Relaxed structures: P-3m1 BaMg2P2(0001) on I222 Ag2BaSnSe4(100)

4 cells of BaMg2P2(0001) on 1 of Ag2BaSnSe4(100), with [1-100] along [010]; the film is strained by −0.7% and −4.0% in the plane and +1.4% along its normal. The learned potential PET-MAD placed the film on the substrate, for up to three pairs of terminations. DFT then relaxed up to 6 Å on each side of the interface, with the rest of the substrate held and the rest of the film rigid, and the same atoms of each slab alone.

The interface (14 Ag, 19 Ba, 24 Mg, 24 P, 28 Se and 7 Sn atoms), relaxed in r2SCAN+rVV10:
116
Lattice="7.4785 0 0 0 8.3494 0 0 0 60.48" pbc="T T F"
Se 5.195 1.604 6.625
Se 2.285 6.756 6.615
Sn 3.742 0.001 7.9
Ag 7.217 1.431 8.271
Ba 3.734 4.177 8.298
Ag 0.267 6.921 8.267
Se 2.149 1.387 9.419
Se 5.33 6.962 9.419
Se 5.931 2.729 10.312
Se 1.544 5.63 10.315
Ag 3.682 1.622 11.632
Ag 3.792 6.744 11.628
Sn 0 4.176 11.683
Ba 7.478 0.001 11.787
Se 1.479 2.722 13.158
Se 6 5.627 13.158
Se 5.218 1.453 13.798
Se 2.261 6.897 13.798
Sn 3.739 0 15.263
Ag 0 2.683 15.263
Ba 3.739 4.175 15.263
Ag 0 5.667 15.263
Se 2.261 1.453 16.727
Se 5.218 6.897 16.727
Se 6 2.722 17.367
Se 1.479 5.627 17.367
Ba 0 0 18.832
Ag 3.739 1.492 18.832
Sn 0 4.175 18.832
Ag 3.739 6.858 18.832
Se 1.479 2.722 20.297
Se 6 5.627 20.297
Se 5.218 1.453 20.937
Se 2.261 6.897 20.937
Sn 3.739 0 22.402
Ag 0 2.683 22.402
Ba 3.739 4.175 22.402
Ag 0 5.667 22.402
Se 2.261 1.453 23.866
Se 5.218 6.897 23.866
Se 6 2.722 24.507
Se 1.479 5.627 24.507
Ag 3.71 1.464 25.908
Ag 3.599 6.731 25.947
Ba 0.028 0.037 25.994
Sn 7.45 4.194 26.012
Se 5.896 5.762 27.218
Se 5.261 1.61 27.87
Se 1.18 3.019 28.005
Se 2.213 6.871 28.204
Ag 0.123 5.377 29.322
Sn 4.032 8.298 29.317
Ba 3.969 4.312 29.497
Ag 0.154 2.793 30.535
Se 5.836 7.02 30.608
Se 2.748 1.548 30.8
Mg 4.604 2.197 32.725
Mg 1.256 0.259 32.756
Mg 1.073 4.586 32.762
Mg 4.847 6.621 32.926
P 7.203 2.394 32.959
P 3.549 4.453 33.332
P 7.367 6.594 33.653
P 3.592 0.24 33.947
Ba 6.018 4.461 35.605
Ba 6.116 0.33 35.698
Ba 2.31 2.414 35.694
Ba 2.322 6.501 35.728
P 1.058 0.298 37.815
P 4.797 2.385 37.815
P 1.058 4.473 37.815
P 4.797 6.56 37.815
Mg 3.528 0.297 38.59
Mg 7.268 2.384 38.59
Mg 3.528 4.472 38.59
Mg 7.268 6.559 38.59
Mg 1.072 0.297 40.454
Mg 4.812 2.385 40.454
Mg 1.072 4.472 40.454
Mg 4.812 6.559 40.454
P 3.544 0.297 41.229
P 7.284 2.385 41.229
P 3.544 4.472 41.229
P 7.284 6.56 41.229
Ba 6.04 0.298 43.363
Ba 2.301 2.385 43.363
Ba 6.04 4.473 43.363
Ba 2.301 6.56 43.363
P 1.058 0.298 45.497
P 4.797 2.385 45.497
P 1.058 4.473 45.497
P 4.797 6.56 45.497
Mg 3.528 0.297 46.272
Mg 7.268 2.384 46.272
Mg 3.528 4.472 46.272
Mg 7.268 6.559 46.272
Mg 1.072 0.297 48.136
Mg 4.812 2.385 48.136
Mg 1.072 4.472 48.136
Mg 4.812 6.559 48.136
P 3.544 0.297 48.911
P 7.284 2.385 48.911
P 3.544 4.472 48.911
P 7.284 6.56 48.911
Ba 6.027 0.299 51.03
Ba 2.288 2.387 51.03
Ba 6.027 4.474 51.03
Ba 2.288 6.561 51.03
P 1.032 0.295 53.234
P 4.771 2.382 53.234
P 1.032 4.47 53.234
P 4.771 6.557 53.234
Mg 3.501 0.295 53.835
Mg 7.24 2.382 53.835
Mg 3.501 4.47 53.835
Mg 7.24 6.557 53.835

The strained slab of P-3m1 BaMg2P2(0001) alone (12 Ba, 24 Mg and 24 P atoms), relaxed in r2SCAN+rVV10:
60
Lattice="7.4785 0 0 0 8.3494 0 0 0 34.56" pbc="T T F"
Mg 1.126 0.292 6.799
Mg 4.865 2.38 6.799
Mg 1.126 4.467 6.799
Mg 4.865 6.555 6.799
P 3.598 0.292 7.403
P 7.337 2.38 7.403
P 3.598 4.467 7.403
P 7.337 6.554 7.403
Ba 6.083 0.293 9.595
Ba 2.344 2.38 9.595
Ba 6.083 4.467 9.595
Ba 2.344 6.555 9.595
P 1.083 0.293 11.732
P 4.822 2.381 11.732
P 1.083 4.468 11.732
P 4.822 6.556 11.732
Mg 3.553 0.292 12.507
Mg 7.292 2.38 12.507
Mg 3.553 4.467 12.507
Mg 7.292 6.554 12.507
Mg 1.097 0.292 14.37
Mg 4.836 2.38 14.37
Mg 1.097 4.467 14.37
Mg 4.836 6.555 14.37
P 3.569 0.293 15.145
P 7.308 2.38 15.145
P 3.569 4.468 15.145
P 7.308 6.555 15.145
Ba 6.065 0.293 17.279
Ba 2.326 2.381 17.279
Ba 6.065 4.468 17.279
Ba 2.326 6.555 17.279
P 1.083 0.293 19.414
P 4.822 2.381 19.414
P 1.083 4.468 19.414
P 4.822 6.556 19.414
Mg 3.553 0.292 20.189
Mg 7.292 2.38 20.189
Mg 3.553 4.467 20.189
Mg 7.292 6.554 20.189
Mg 1.097 0.292 22.052
Mg 4.836 2.38 22.052
Mg 1.097 4.467 22.052
Mg 4.836 6.555 22.052
P 3.569 0.293 22.827
P 7.308 2.38 22.827
P 3.569 4.468 22.827
P 7.308 6.555 22.827
Ba 6.051 0.295 24.946
Ba 2.312 2.382 24.946
Ba 6.051 4.47 24.946
Ba 2.312 6.557 24.946
P 1.057 0.29 27.151
P 4.796 2.377 27.151
P 1.057 4.465 27.151
P 4.796 6.552 27.151
Mg 3.525 0.29 27.751
Mg 7.265 2.377 27.751
Mg 3.525 4.465 27.751
Mg 7.265 6.552 27.751
